Relaxed surfaces of NbSiSb (P4/nmm)

Miller indices refer to the conventional cell with roughly a = 3.6 Å, c = 8.2 Å. A slab's termination, or an adsorbate's site, needn't be the most stable one. Unless it was free, the lattice is the bulk crystal's, which may come from another functional.

A (001) slab (4 Nb, 4 Sb and 4 Si atoms), relaxed in RPBE:
12
Lattice="3.6856 0 0 0 3.6856 0 0 0 29.4213" pbc="T T F"
Sb 2.764 2.764 7.303
Nb 0.921 0.921 8.597
Si 2.764 0.921 10.546
Si 0.921 2.764 10.546
Nb 2.764 2.764 12.536
Sb 0.921 0.921 13.741
Sb 2.764 2.764 15.68
Nb 0.921 0.921 16.885
Si 2.764 0.921 18.875
Si 0.921 2.764 18.875
Nb 2.764 2.764 20.824
Sb 0.921 0.921 22.118

A (001) slab with H added as an adsorbate (1 H, 16 Nb, 16 Sb and 16 Si atoms), relaxed in RPBE with the first 24 atoms held:
49
Lattice="7.3711 0 0 0 7.3711 0 0 0 29.4213" pbc="T T F"
Sb 2.764 2.764 6.053
Sb 6.45 2.764 6.053
Sb 2.764 6.45 6.053
Sb 6.45 6.45 6.053
Nb 0.921 0.921 7.347
Nb 4.607 0.921 7.347
Nb 0.921 4.607 7.347
Nb 4.607 4.607 7.347
Si 2.764 0.921 9.296
Si 6.45 0.921 9.296
Si 0.921 2.764 9.296
Si 4.607 2.764 9.296
Si 2.764 4.607 9.296
Si 6.45 4.607 9.296
Si 0.921 6.45 9.296
Si 4.607 6.45 9.296
Nb 2.764 2.764 11.286
Nb 6.45 2.764 11.286
Nb 2.764 6.45 11.286
Nb 6.45 6.45 11.286
Sb 0.921 0.921 12.491
Sb 4.607 0.921 12.491
Sb 0.921 4.607 12.491
Sb 4.607 4.607 12.491
Sb 2.764 2.764 14.428
Sb 6.45 2.764 14.428
Sb 2.764 6.45 14.428
Sb 6.45 6.45 14.428
Nb 0.921 0.921 15.626
Nb 4.607 0.921 15.631
Nb 0.921 4.607 15.631
Nb 4.607 4.607 15.632
Si 2.766 0.921 17.618
Si 6.448 0.921 17.618
Si 0.921 2.766 17.618
Si 4.607 2.761 17.619
Si 2.761 4.607 17.619
Si 6.453 4.607 17.619
Si 0.921 6.448 17.618
Si 4.607 6.453 17.619
Nb 2.778 2.778 19.565
Nb 6.436 2.778 19.565
Nb 2.778 6.436 19.565
Nb 6.436 6.436 19.565
Sb 0.921 0.921 20.77
Sb 4.607 0.921 20.946
Sb 0.921 4.607 20.946
Sb 4.607 4.607 20.859
H 0.921 0.921 22.491

A (001) slab with H added as an adsorbate (1 H, 16 Nb, 16 Sb and 16 Si atoms), relaxed in RPBE with the first 24 atoms held:
49
Lattice="7.3711 0 0 0 7.3711 0 0 0 29.4213" pbc="T T F"
Sb 2.764 2.764 6.053
Sb 6.45 2.764 6.053
Sb 2.764 6.45 6.053
Sb 6.45 6.45 6.053
Nb 0.921 0.921 7.347
Nb 4.607 0.921 7.347
Nb 0.921 4.607 7.347
Nb 4.607 4.607 7.347
Si 2.764 0.921 9.296
Si 6.45 0.921 9.296
Si 0.921 2.764 9.296
Si 4.607 2.764 9.296
Si 2.764 4.607 9.296
Si 6.45 4.607 9.296
Si 0.921 6.45 9.296
Si 4.607 6.45 9.296
Nb 2.764 2.764 11.286
Nb 6.45 2.764 11.286
Nb 2.764 6.45 11.286
Nb 6.45 6.45 11.286
Sb 0.921 0.921 12.491
Sb 4.607 0.921 12.491
Sb 0.921 4.607 12.491
Sb 4.607 4.607 12.491
Sb 2.764 2.764 14.434
Sb 6.45 2.764 14.431
Sb 2.764 6.45 14.431
Sb 6.45 6.45 14.436
Nb 0.922 0.922 15.636
Nb 4.606 0.922 15.636
Nb 0.922 4.606 15.636
Nb 4.606 4.606 15.636
Si 2.764 0.908 17.623
Si 6.45 0.919 17.631
Si 0.908 2.764 17.623
Si 4.62 2.764 17.623
Si 2.764 4.62 17.623
Si 6.45 4.609 17.631
Si 0.919 6.45 17.631
Si 4.609 6.45 17.631
Nb 6.45 6.45 19.541
Nb 2.764 2.764 19.577
Nb 6.45 2.764 19.611
Nb 2.764 6.45 19.611
Sb 0.919 0.919 20.883
Sb 4.61 0.919 20.883
Sb 0.919 4.61 20.883
Sb 4.61 4.61 20.883
H 2.764 2.764 21.409

A (001) slab with CO added as an adsorbate (1 C, 16 Nb, 1 O, 16 Sb and 16 Si atoms), relaxed in RPBE with the first 24 atoms held:
50
Lattice="7.3711 0 0 0 7.3711 0 0 0 29.4213" pbc="T T F"
Sb 2.764 2.764 6.053
Sb 6.45 2.764 6.053
Sb 2.764 6.45 6.053
Sb 6.45 6.45 6.053
Nb 0.921 0.921 7.347
Nb 4.607 0.921 7.347
Nb 0.921 4.607 7.347
Nb 4.607 4.607 7.347
Si 2.764 0.921 9.296
Si 6.45 0.921 9.296
Si 0.921 2.764 9.296
Si 4.607 2.764 9.296
Si 2.764 4.607 9.296
Si 6.45 4.607 9.296
Si 0.921 6.45 9.296
Si 4.607 6.45 9.296
Nb 2.764 2.764 11.286
Nb 6.45 2.764 11.286
Nb 2.764 6.45 11.286
Nb 6.45 6.45 11.286
Sb 0.921 0.921 12.491
Sb 4.607 0.921 12.491
Sb 0.921 4.607 12.491
Sb 4.607 4.607 12.491
Sb 2.764 2.765 14.43
Sb 6.45 2.765 14.423
Sb 2.764 6.45 14.441
Sb 6.45 6.451 14.43
Nb 0.913 0.931 15.635
Nb 4.615 0.931 15.635
Nb 0.912 4.599 15.635
Nb 4.616 4.599 15.635
Si 2.764 0.929 17.606
Si 6.449 0.917 17.633
Si 0.927 2.765 17.633
Si 4.601 2.765 17.633
Si 2.764 4.602 17.606
Si 6.449 4.614 17.632
Si 0.915 6.451 17.606
Si 4.613 6.451 17.606
Nb 2.764 6.451 19.496
Nb 2.764 2.766 19.587
Nb 6.449 6.451 19.587
Nb 6.449 2.766 19.693
Sb 0.978 0.866 20.874
Sb 4.55 0.866 20.876
Sb 0.978 4.665 20.876
Sb 4.549 4.666 20.877
C 6.448 2.767 21.854
O 6.448 2.767 23.022
